Relaxed surfaces of La8PdTa6MoO32 (P1)

Miller indices refer to the conventional cell with roughly a = 11.2 Å, b = 7.4 Å, c = 7.8 Å, alpha = 90.0°, beta = 90.0°, gamma = 90.8°. A slab's termination, or an adsorbate's site, needn't be the most stable one. Unless it was free, the lattice is the bulk crystal's, which may come from another functional.

A (001) slab (16 La, 2 Mo, 64 O, 2 Pd and 12 Ta atoms), relaxed in r2SCAN with the first 44 atoms held:
96
Lattice="7.4473 0 0 0.1227 11.2101 0 0 0 29.87" pbc="T T F"
O 4.206 8.301 11.93
O 7.17 8.257 11.939
Ta 3.793 2.892 12.027
La 5.647 6.111 11.975
La 2 11.089 11.989
O 0.528 4.764 12.096
O 3.282 4.789 12.064
Ta 7.436 2.882 12.226
O 1.888 2.327 12.318
O 1.951 7.955 13.572
O 0.536 10.405 13.83
O 3.387 10.458 13.836
La 5.543 0.375 13.944
La 1.983 5.598 13.929
Pd 3.837 8.495 13.912
Ta 7.502 8.49 13.856
O 4.095 2.721 13.973
O 7.065 2.693 14.032
O 4.284 6.547 14.019
O 7.064 6.6 14.085
O 5.687 9.142 14.219
O 1.838 2.108 15.651
O 0.542 4.504 15.742
O 3.25 4.638 15.801
La 5.594 5.764 15.849
Ta 3.642 2.726 15.935
O 0.487 8.565 15.865
O 3.45 8.566 15.894
La 2.035 10.693 15.85
O 4.25 0.873 16.022
O 6.997 0.953 16.035
Mo 7.445 2.771 16.121
O 5.64 3.294 16.263
O 5.694 8.904 17.516
O 4.292 6.442 17.738
O 7.086 6.436 17.671
Ta 0.133 8.345 17.763
Ta 3.803 8.362 17.842
La 5.588 0.09 17.898
O 0.393 2.917 17.86
O 3.375 2.933 17.874
La 1.949 5.228 17.889
O 0.597 10.233 17.973
O 3.334 10.262 17.962
O 7.395 4.121 7.224
O 3.685 4.369 7.436
O 1.853 2.221 7.736
O 7.035 0.97 8.035
O 4.079 0.836 8.097
La 5.572 5.563 8.055
O 0.559 8.604 8.063
O 3.41 8.589 8.147
La 2.083 10.45 8.122
Mo 0.134 2.666 8.252
Ta 3.756 2.691 8.311
O 5.605 3.08 8.711
O 7.1 6.356 9.722
O 5.698 8.868 9.666
O 4.27 6.352 9.821
Ta 0.143 8.329 9.845
La 5.593 0.073 9.912
O 0.5 3.132 9.929
O 3.208 3.077 10.042
Ta 3.809 8.33 9.987
O 0.621 10.24 10.092
O 3.339 10.25 10.137
La 1.921 5.309 10.166
O 1.952 7.667 10.352
O 4.254 1.048 11.722
O 6.98 1.078 11.727
O 5.62 3.547 11.689
O 1.964 7.701 18.149
O 5.651 3.576 19.546
O 4.276 1.001 19.67
O 6.967 1.066 19.735
O 4.362 8.236 19.715
O 7.113 8.155 19.761
O 3.288 4.834 19.916
La 5.564 6.012 19.884
Ta 3.814 2.897 19.982
La 2.014 11.158 19.979
O 0.519 4.873 20.079
O 1.89 2.368 20.156
Ta 7.443 2.94 20.17
O 2.019 8.27 21.117
Ta 7.524 8.645 21.533
Pd 3.909 8.728 21.512
La 5.597 0.599 21.742
La 2.075 5.884 21.729
O 3.531 10.597 21.737
O 4.178 2.637 21.753
O 4.197 6.742 21.765
O 0.52 10.486 21.754
O 7.055 2.66 21.899
O 5.738 9.271 21.988
O 0.158 7.034 22.479

A (001) slab (16 La, 2 Mo, 64 O, 2 Pd and 12 Ta atoms), relaxed in r2SCAN with the first 44 atoms held:
96
Lattice="7.4473 0 0 0.1227 11.2101 0 0 0 29.888" pbc="T T F"
O 3.25 4.642 11.91
Ta 3.643 2.73 12.044
La 5.594 5.769 11.958
O 0.487 8.569 11.974
O 3.451 8.57 12.004
La 2.035 10.697 11.959
O 4.25 0.877 12.131
O 6.997 0.957 12.144
Mo 7.445 2.776 12.23
O 5.64 3.298 12.372
O 5.695 8.908 13.625
O 4.292 6.447 13.847
O 7.086 6.44 13.78
Ta 0.133 8.349 13.872
La 5.588 0.094 14.007
O 0.393 2.922 13.969
O 3.375 2.938 13.983
La 1.949 5.232 13.998
Ta 3.803 8.367 13.951
O 0.597 10.237 14.082
O 3.334 10.266 14.071
O 1.959 7.699 14.237
O 5.628 3.531 15.651
O 4.254 1.005 15.808
O 6.971 1.031 15.798
La 5.647 6.111 15.914
O 4.206 8.301 15.87
O 7.17 8.257 15.879
La 2 11.089 15.929
Ta 3.793 2.892 15.967
O 0.528 4.764 16.036
O 3.282 4.789 16.004
Ta 7.436 2.882 16.166
O 1.888 2.327 16.258
O 1.951 7.955 17.512
Ta 7.502 8.49 17.795
O 0.536 10.405 17.77
O 3.387 10.458 17.776
La 5.543 0.375 17.884
O 4.095 2.721 17.913
La 1.983 5.598 17.869
Pd 3.837 8.495 17.852
O 7.065 2.693 17.971
O 4.284 6.547 17.959
O 5.641 3.274 7.576
O 4.053 1.012 7.891
O 7.25 0.99 7.891
O 1.919 2.486 8.112
O 3.486 4.778 8.129
O 7.126 8.248 8.092
O 4.198 8.331 8.102
La 2.05 11.111 8.117
O 0.352 4.748 8.247
La 5.572 6.422 8.161
Ta 3.855 2.907 8.258
Ta 7.403 2.88 8.332
O 1.968 7.953 9.656
La 5.581 0.28 9.807
La 1.958 5.6 9.824
Ta 7.52 8.497 9.882
O 0.596 10.43 9.909
O 3.386 10.504 9.918
Pd 3.85 8.52 9.999
O 7.042 2.624 10.113
O 4.153 2.723 10.082
O 4.278 6.571 10.13
O 7.025 6.62 10.204
O 5.701 9.178 10.354
O 1.847 2.117 11.732
O 0.543 4.484 11.802
O 7.096 6.644 18.191
O 5.708 9.148 18.217
O 1.832 2.073 19.571
O 0.565 4.462 19.746
O 3.248 4.639 19.713
La 2.025 10.85 19.659
O 3.315 8.661 19.846
La 5.618 5.702 19.894
O 0.6 8.75 19.863
Ta 3.693 2.713 19.957
O 4.193 0.784 20.061
O 7.008 0.839 20.076
Mo 0.043 2.704 20.112
O 5.64 3.232 20.226
O 5.674 8.559 21.28
O 7.253 6.363 21.622
Ta 0.173 8.243 21.586
Ta 3.746 8.256 21.579
O 3.275 3.037 21.746
La 2.03 5.058 21.708
O 4.121 6.368 21.708
O 0.408 2.875 21.806
La 5.676 11.066 21.857
O 1.957 7.732 22.224
O 3.751 9.965 22.405
O 7.533 9.895 22.513

A (100) slab (8 La, 1 Mo, 32 O, 1 Pd and 6 Ta atoms), relaxed in r2SCAN with the first 13 atoms held:
48
Lattice="7.4473 0 0 -0.0001 7.8307 0 0 0 26.6358" pbc="T T F"
O 6.941 3.084 12.308
O 4.161 3.018 12.361
O 4.17 6.738 12.463
O 6.963 6.671 12.47
La 5.524 0.974 12.798
La 5.472 4.848 13.143
La 1.861 2.929 13.31
La 1.826 6.889 13.678
O 0.406 1.097 14.145
O 3.16 1.065 14.12
O 3.127 4.802 14.269
O 0.419 4.743 14.403
O 5.505 0.712 15.378
O 0.465 2.844 8.544
O 3.228 2.937 8.482
La 1.874 4.834 8.453
O 3.214 6.825 8.652
O 0.519 6.922 8.683
La 1.97 1.03 8.804
O 5.481 3.341 9.94
O 5.572 6.319 10.186
Ta 7.215 2.964 10.34
Pd 3.672 2.929 10.438
O 0.404 4.845 10.373
O 4.013 0.906 10.51
O 3.202 4.858 10.495
Ta 3.766 6.759 10.494
Ta 7.396 6.798 10.498
O 7.043 0.94 10.586
O 1.797 2.45 10.97
O 1.834 7.132 11.181
O 5.516 5.331 15.696
Ta 3.58 1.069 16.01
Ta 7.373 1.215 15.994
O 4.08 2.991 16.142
Ta 3.634 4.925 16.125
O 0.222 6.852 16.129
O 3.349 6.902 16.122
O 6.905 3.045 16.162
Mo 0.094 5.02 16.185
O 1.771 1.465 16.439
O 1.756 4.564 16.686
La 5.493 6.93 17.818
O 4.159 1.002 17.918
O 6.847 0.991 17.896
O 4.153 4.948 18.032
O 6.892 4.943 17.968
La 5.476 2.961 18.143

A (1-10) slab (16 La, 2 Mo, 64 O, 2 Pd and 12 Ta atoms), relaxed in r2SCAN with the first 40 atoms held:
96
Lattice="7.8307 0 0 0.006 13.3909 0 0 0 27.8694" pbc="T T F"
O 5.018 1.588 11.71
O 0.864 1.482 11.785
O 0.937 6.323 11.959
O 6.875 12.775 12.106
La 6.889 10.074 12.167
Ta 4.936 13.095 12.216
La 6.894 2.975 12.403
Ta 2.854 6.309 12.365
Ta 6.761 6.471 12.352
La 2.929 9.784 12.397
Ta 1.028 13.04 12.431
La 2.94 2.713 12.52
O 2.974 13.348 12.592
O 4.863 6.482 12.767
O 4.802 11.28 12.933
O 1.065 11.174 13.041
O 7.127 8.014 13.524
O 2.571 7.794 13.659
O 2.827 4.969 13.815
O 6.971 5.145 13.773
O 0.854 2.946 14.074
O 5.031 3.024 14.054
O 5.258 0.322 14.199
O 0.706 0.118 14.317
O 3.018 10.249 14.842
O 6.737 10.339 14.793
O 3.027 1.606 15.062
La 4.847 5.547 15.227
O 4.893 8.102 15.249
Mo 5.117 1.747 15.424
La 0.985 5.198 15.414
Ta 6.84 8.464 15.434
Ta 1.221 1.651 15.475
Pd 2.91 8.373 15.534
La 4.848 11.62 15.512
O 0.929 8.739 15.735
La 0.974 11.36 15.744
O 6.855 1.84 15.835
O 6.959 6.617 16.08
O 2.833 6.484 16.231
O 5.222 9.697 7.916
O 0.95 12.458 8.038
O 5.062 12.576 7.995
O 0.896 9.314 8.158
O 6.625 6.185 8.504
O 3.01 6.207 8.594
O 4.872 3.979 8.914
Mo 5.13 11.082 9.016
Ta 1.227 10.896 9.112
O 3.086 10.888 9.06
La 4.847 1.322 9.162
Pd 2.918 4.4 9.236
Ta 6.781 4.482 9.219
La 4.833 7.789 9.248
La 0.959 0.915 9.254
O 6.929 2.438 9.26
O 0.878 4.587 9.259
La 0.966 7.501 9.505
O 2.82 2.326 9.618
O 6.865 11.154 9.573
O 4.621 12.695 10.432
O 4.871 9.823 10.597
O 1.317 12.443 10.615
O 6.653 7.654 10.84
O 1.071 9.633 10.773
O 3.115 7.57 10.945
O 6.525 4.852 11.052
O 3.146 4.643 11.173
O 4.732 3.487 16.657
O 1.282 3.296 16.786
O 4.689 0.737 16.866
O 1.114 0.56 17.033
O 3.016 11.859 17.135
O 6.709 11.994 17.06
O 6.545 9.08 17.246
O 3.217 8.866 17.367
O 0.929 10.517 18.148
La 6.876 0.595 18.402
Ta 4.925 3.747 18.503
O 6.904 3.674 18.541
Ta 1.071 3.705 18.622
La 2.926 0.357 18.67
O 5.057 5.726 18.747
La 2.965 6.983 18.704
La 6.9 7.258 18.663
Ta 2.848 10.446 18.725
O 4.844 10.648 18.698
Ta 6.767 10.642 18.716
O 0.901 5.687 18.759
O 2.99 4.048 18.889
O 4.854 2.031 19.234
O 1.087 2.037 19.416
O 6.988 12.233 19.71
O 2.743 8.897 19.829
O 6.957 9.11 19.833
O 2.694 11.952 19.853

A (011) slab (16 La, 2 Mo, 64 O, 2 Pd and 12 Ta atoms), relaxed in r2SCAN with the first 42 atoms held:
96
Lattice="10.8067 0 0 0.089 11.2104 0 0 0 27.7643" pbc="T T F"
La 9.408 5.887 11.647
Ta 1.524 8.236 11.739
O 4.171 1.974 11.795
O 9.574 3.419 11.799
O 1.057 6.351 12.026
O 6.471 10.241 12.062
O 8.504 0.845 12.661
O 3.126 4.509 12.721
O 8.415 8.174 12.688
O 3.088 8.417 12.716
Ta 2.657 2.619 12.866
Ta 8.095 2.743 12.933
La 5.417 5.343 12.878
La 10.769 0.019 12.968
O 2.306 0.701 13.182
O 7.683 4.661 13.231
O 5.686 7.811 13.216
O 0.282 8.78 13.183
O 1.145 3.144 14.048
O 9.943 6.312 13.999
O 6.555 2.193 14.075
O 4.587 10.145 14.061
La 1.382 5.499 14.336
La 6.908 11.005 14.331
Ta 9.565 8.206 14.358
Mo 4.34 8.324 14.431
O 9.208 2.796 14.548
O 3.815 2.53 14.563
O 3.69 6.59 14.55
O 9.132 10.092 14.598
O 5.71 4.653 15.209
O 0.345 0.632 15.251
O 2.732 8.98 15.445
O 8.071 7.558 15.465
Pd 0.091 2.592 15.645
Ta 5.435 2.741 15.616
La 8.248 4.977 15.64
La 2.737 0.393 15.657
O 5.327 8.166 15.914
O 10.766 8.364 15.92
O 5.266 0.849 16.082
O 10.668 4.537 16.058
O 0.28 8.261 7.926
O 4.675 7.003 8.066
O 8.572 7.089 8.472
O 3.19 9.846 8.473
O 6.014 3.36 8.607
O 9.557 10.247 8.638
O 0.942 2.068 8.744
La 6.362 5.548 8.906
Mo 9.681 8.405 8.915
La 1.018 11.049 8.888
Ta 3.847 8.267 9.115
O 8.897 2.379 9.221
O 5.541 0.783 9.935
O 10.825 4.667 9.891
Ta 10.5 2.727 10.033
O 2.463 7.405 10.073
O 7.882 9.089 10.095
La 7.87 0.467 10.175
Pd 5.289 2.714 10.24
La 2.258 4.948 10.428
O 4.77 4.729 10.501
O 10.435 8.027 10.541
O 5.063 8.666 10.466
O 10.452 0.821 10.734
O 6.969 6.505 11.046
O 1.711 9.998 10.984
O 1.545 2.862 11.33
O 6.848 2.731 11.389
Ta 6.926 8.443 11.52
La 4.153 10.847 11.607
O 7.337 10.07 16.629
O 7.146 2.981 16.82
O 1.671 6.243 16.843
O 1.675 2.607 16.875
La 4.601 6.047 17.049
Ta 1.838 8.214 16.96
La 9.877 10.377 17.016
O 9.808 1.776 17.136
O 4.378 3.473 17.188
Ta 7.34 8.176 17.33
O 6.845 6.247 17.36
O 3.3 0.547 17.936
O 3.397 7.864 17.89
O 1.129 9.658 17.871
Ta 8.382 2.407 18.132
O 8.955 8.417 18.102
La 0.703 4.4 18.21
La 5.798 10.965 18.347
Ta 3.527 2.338 18.495
O 6.133 8.769 18.638
O 7.858 0.842 18.925
O 9.245 3.821 18.933
O 5.001 1.924 19.452
O 2.35 3.402 19.466

A (01-1) slab (16 La, 2 Mo, 64 O, 2 Pd and 12 Ta atoms), relaxed in r2SCAN with the first 40 atoms held:
96
Lattice="10.8065 0 0 -0.0802 11.2105 0 0 0 25.6272" pbc="T T F"
La 9.962 0.482 10.846
Ta 7.154 2.687 10.804
Ta 1.818 2.812 10.773
La 4.513 5.066 10.774
O 9.685 9.066 10.909
O 4.31 7.645 10.963
O 7.466 0.768 11.154
O 2.081 4.728 11.215
O -0.04 6.529 11.808
O 0.164 2.6 11.858
O 5.536 2.911 11.886
Ta 5.929 8.286 11.923
O 5.343 10.138 11.855
Ta 0.328 8.439 12.016
La 3.092 11.074 12.094
La 8.537 5.567 12.173
O 2.886 2.258 12.364
O 8.255 3.208 12.377
O 6.206 6.4 12.389
O 0.81 10.289 12.411
O 9.435 0.698 13.216
O 1.942 7.861 13.233
O 7.305 8.83 13.24
O 3.958 4.718 13.285
La 7.14 0.066 13.479
Pd 9.801 2.658 13.505
La 1.61 5.389 13.466
Ta 4.365 2.806 13.565
O 4.836 0.917 13.741
O 4.616 8.232 13.73
O 10.025 8.431 13.696
O 10.187 4.605 13.771
O 8.081 6.359 14.406
O 2.713 10.192 14.392
O 0.491 2.002 14.629
O 5.887 3.447 14.641
Mo 3.084 8.372 14.642
La 5.709 5.913 14.818
Ta 8.406 8.252 14.816
La 0.196 10.768 14.784
O 9.192 4.217 7.317
O 0.085 1.457 7.483
O 4.366 0.876 7.824
O 7.768 7.84 7.774
O 2.27 9.081 7.868
La 2.255 0.053 8.067
La 7.42 5.59 8.195
Pd 4.79 2.733 8.305
Ta 10.097 2.904 8.25
O 5.27 4.627 8.393
O 10.409 8.282 8.381
O 5.015 8.687 8.436
O 2.954 6.474 9.013
O 8.425 10.255 8.988
O 6.341 1.954 9.117
Mo 8.829 8.472 9.075
O 0.669 3.717 9.226
Ta 3.382 8.35 9.218
La 5.935 10.613 9.361
La 0.752 6.248 9.518
O 8.943 2.378 9.629
O 3.395 3.021 9.64
O 8.932 6.565 9.762
O 3.472 10.297 9.931
O 1.457 1.014 10.15
O 7.118 4.542 10.322
O 7.02 8.45 10.45
O 1.566 8.27 10.565
O 3.191 2.636 15.06
O 8.588 2.744 15.067
O 3.283 6.737 15.467
O 8.691 10.038 15.459
O 6.675 0.698 15.794
O 1.335 4.708 15.785
O 6.679 8.014 15.946
O 1.3 8.642 15.905
La 4.085 0.638 16.134
La 9.447 4.757 16.066
O 4.068 9.245 16.342
Ta 1.379 2.701 16.384
Ta 6.804 2.718 16.38
O 9.482 7.414 16.372
O 1.745 0.784 16.492
O 7.135 4.636 16.552
O 5.165 2.431 17.15
O 10.555 2.995 17.159
Ta 0.114 8.237 17.276
Ta 5.449 8.442 17.306
La 2.673 5.52 17.612
La 8.072 11.117 17.577
O 7.9 2.056 17.778
O 2.475 3.351 17.794
O 10.209 9.786 17.943
O 4.761 6.882 17.967
O 0.926 6.97 18.338
O 6.252 9.714 18.354
